Relaxed surfaces of OsIr2 (Cmcm)

Miller indices refer to the conventional cell with roughly a = 8.1 Å, b = 4.7 Å, c = 4.4 Å. A slab's termination, or an adsorbate's site, needn't be the most stable one. Unless it was free, the lattice is the bulk crystal's, which may come from another functional.

A (001) slab (8 Ir and 4 Os atoms), relaxed in RPBE:
12
Lattice="4.7868 0 0 -2.398 4.1428 0 0 0 21.005" pbc="T T F"
Ir 1.596 0.029 7.23
Ir -0.775 1.396 7.23
Os 1.582 2.744 7.289
Ir 3.192 0.002 9.416
Os 0.792 1.374 9.393
Ir -1.597 2.764 9.416
Ir 3.986 1.379 11.589
Os 1.597 2.769 11.612
Ir -0.803 4.14 11.589
Os 0.806 1.398 13.716
Ir 3.163 2.747 13.775
Ir 0.793 4.114 13.775

A (001) slab with N added as an adsorbate (24 Ir, 1 N and 12 Os atoms), relaxed in RPBE with the first 18 atoms held:
37
Lattice="-0.0092 8.2856 0 -7.1755 -4.1428 0 0 0 21.005" pbc="T T F"
Os -5.593 -1.398 6.039
Ir -3.191 0.029 5.98
Ir -5.561 1.396 5.98
Ir -0.775 1.396 5.98
Os -3.204 2.744 6.039
Ir -5.589 4.172 5.98
Ir -0.802 4.172 5.98
Ir -3.173 5.539 5.98
Os -0.816 6.887 6.039
Os -6.383 -2.769 8.143
Os -3.995 1.374 8.143
Os -1.606 5.517 8.143
Ir -3.986 -1.379 8.166
Ir -6.381 0.002 8.166
Ir -1.595 0.002 8.166
Ir -6.384 2.764 8.166
Ir -1.597 2.764 8.166
Ir -3.993 4.145 8.166
Ir -3.194 0.003 10.313
Ir -0.804 4.145 10.345
Ir -5.603 4.159 10.31
Os -5.605 -1.388 10.376
Ir -5.6 1.398 10.359
Ir -0.777 1.393 10.352
Os -3.196 2.788 10.381
Ir -3.201 5.503 10.355
Os -0.781 6.896 10.378
Os -6.442 -2.669 12.539
Ir -3.975 -1.334 12.503
Ir -6.364 -0.01 12.545
Ir -1.646 -0.024 12.51
Os -3.945 1.327 12.454
Ir -1.638 2.737 12.546
Os -1.601 5.552 12.484
Ir -6.429 2.698 12.597
Ir -3.915 4.143 12.594
N -5.637 4.237 13.599

A (001) slab with O added as an adsorbate (24 Ir, 1 O and 12 Os atoms), relaxed in RPBE with the first 18 atoms held:
37
Lattice="-0.0092 8.2856 0 -7.1755 -4.1428 0 0 0 21.005" pbc="T T F"
Os -5.593 -1.398 6.039
Ir -3.191 0.029 5.98
Ir -5.561 1.396 5.98
Ir -0.775 1.396 5.98
Os -3.204 2.744 6.039
Ir -5.589 4.172 5.98
Ir -0.802 4.172 5.98
Ir -3.173 5.539 5.98
Os -0.816 6.887 6.039
Os -6.383 -2.769 8.143
Os -3.995 1.374 8.143
Os -1.606 5.517 8.143
Ir -3.986 -1.379 8.166
Ir -6.381 0.002 8.166
Ir -1.595 0.002 8.166
Ir -6.384 2.764 8.166
Ir -1.597 2.764 8.166
Ir -3.993 4.145 8.166
Ir -3.194 0.005 10.316
Ir -0.805 4.147 10.335
Ir -5.601 4.161 10.323
Ir -3.202 5.507 10.344
Os -5.603 -1.392 10.375
Ir -5.597 1.396 10.357
Ir -0.774 1.39 10.352
Os -3.196 2.785 10.378
Os -0.787 6.898 10.365
Os -6.439 -2.666 12.542
Ir -3.979 -1.354 12.508
Ir -6.369 -0.021 12.528
Ir -1.63 -0.03 12.512
Os -3.958 1.349 12.456
Ir -1.626 2.736 12.529
Os -1.601 5.551 12.467
Ir -6.436 2.692 12.586
Ir -3.906 4.139 12.584
O -5.646 4.253 13.756

A (001) slab with O added as an adsorbate (24 Ir, 1 O and 12 Os atoms), relaxed in RPBE with the first 18 atoms held:
37
Lattice="-0.0092 8.2856 0 -7.1755 -4.1428 0 0 0 21.005" pbc="T T F"
Os -5.593 -1.398 6.039
Ir -3.191 0.029 5.98
Ir -5.561 1.396 5.98
Ir -0.775 1.396 5.98
Os -3.204 2.744 6.039
Ir -5.589 4.172 5.98
Ir -0.802 4.172 5.98
Ir -3.173 5.539 5.98
Os -0.816 6.887 6.039
Os -6.383 -2.769 8.143
Os -3.995 1.374 8.143
Os -1.606 5.517 8.143
Ir -3.986 -1.379 8.166
Ir -6.381 0.002 8.166
Ir -1.595 0.002 8.166
Ir -6.384 2.764 8.166
Ir -1.597 2.764 8.166
Ir -3.993 4.145 8.166
Os -5.593 -1.397 10.328
Ir -0.779 1.369 10.345
Os -3.191 2.767 10.344
Ir -0.793 4.148 10.34
Ir -5.61 4.154 10.345
Ir -3.198 5.534 10.34
Ir -3.199 -0.013 10.355
Ir -5.594 1.368 10.355
Os -0.804 6.906 10.354
Os -6.402 -2.801 12.535
Ir -1.59 -0.022 12.519
Os -3.962 1.431 12.455
Ir -1.662 2.748 12.507
Ir -6.407 2.755 12.519
Ir -3.974 4.081 12.507
Os -1.59 5.544 12.461
Ir -3.964 -1.405 12.576
Ir -6.415 0.008 12.576
O -5.649 -1.495 13.844

A (001) slab with O added as an adsorbate (24 Ir, 1 O and 12 Os atoms), relaxed in RPBE with the first 18 atoms held:
37
Lattice="-0.0092 8.2856 0 -7.1755 -4.1428 0 0 0 21.005" pbc="T T F"
Os -5.593 -1.398 6.039
Ir -3.191 0.029 5.98
Ir -5.561 1.396 5.98
Ir -0.775 1.396 5.98
Os -3.204 2.744 6.039
Ir -5.589 4.172 5.98
Ir -0.802 4.172 5.98
Ir -3.173 5.539 5.98
Os -0.816 6.887 6.039
Os -6.383 -2.769 8.143
Os -3.995 1.374 8.143
Os -1.606 5.517 8.143
Ir -3.986 -1.379 8.166
Ir -6.381 0.002 8.166
Ir -1.595 0.002 8.166
Ir -6.384 2.764 8.166
Ir -1.597 2.764 8.166
Ir -3.993 4.145 8.166
Ir -3.196 0.008 10.341
Ir -0.778 1.389 10.348
Ir -5.59 4.136 10.325
Ir -3.194 5.526 10.337
Os -5.58 -1.392 10.361
Ir -5.594 1.383 10.352
Os -3.19 2.77 10.366
Ir -0.806 4.144 10.351
Os -0.809 6.917 10.37
Os -6.36 -2.717 12.533
Ir -3.953 -1.392 12.525
Ir -1.618 -0.047 12.528
Os -3.993 1.418 12.458
Ir -6.418 2.765 12.509
Ir -4.02 4.135 12.51
Os -1.623 5.581 12.467
Ir -6.331 -0.002 12.57
Ir -1.679 2.736 12.599
O -7.126 -1.458 13.886

A (001) slab with O added as an adsorbate (24 Ir, 1 O and 12 Os atoms), relaxed in RPBE with the first 18 atoms held:
37
Lattice="-0.0092 8.2856 0 -7.1755 -4.1428 0 0 0 21.005" pbc="T T F"
Os -5.593 -1.398 6.039
Ir -3.191 0.029 5.98
Ir -5.561 1.396 5.98
Ir -0.775 1.396 5.98
Os -3.204 2.744 6.039
Ir -5.589 4.172 5.98
Ir -0.802 4.172 5.98
Ir -3.173 5.539 5.98
Os -0.816 6.887 6.039
Os -6.383 -2.769 8.143
Os -3.995 1.374 8.143
Os -1.606 5.517 8.143
Ir -3.986 -1.379 8.166
Ir -6.381 0.002 8.166
Ir -1.595 0.002 8.166
Ir -6.384 2.764 8.166
Ir -1.597 2.764 8.166
Ir -3.993 4.145 8.166
Ir -3.186 -0.01 10.33
Ir -5.597 1.381 10.33
Ir -0.805 4.139 10.337
Ir -3.199 5.52 10.337
Os -5.597 -1.406 10.373
Ir -0.767 1.374 10.361
Os -3.182 2.783 10.356
Ir -5.611 4.167 10.361
Os -0.806 6.904 10.361
Os -3.983 1.394 12.437
Ir -3.969 -1.361 12.509
Ir -1.629 -0.057 12.519
Ir -6.374 0.026 12.509
Ir -6.418 2.705 12.519
Ir -1.661 2.766 12.519
Ir -3.959 4.09 12.519
Os -1.599 5.528 12.464
Os -6.385 -2.771 12.733
O -6.336 -2.687 14.458
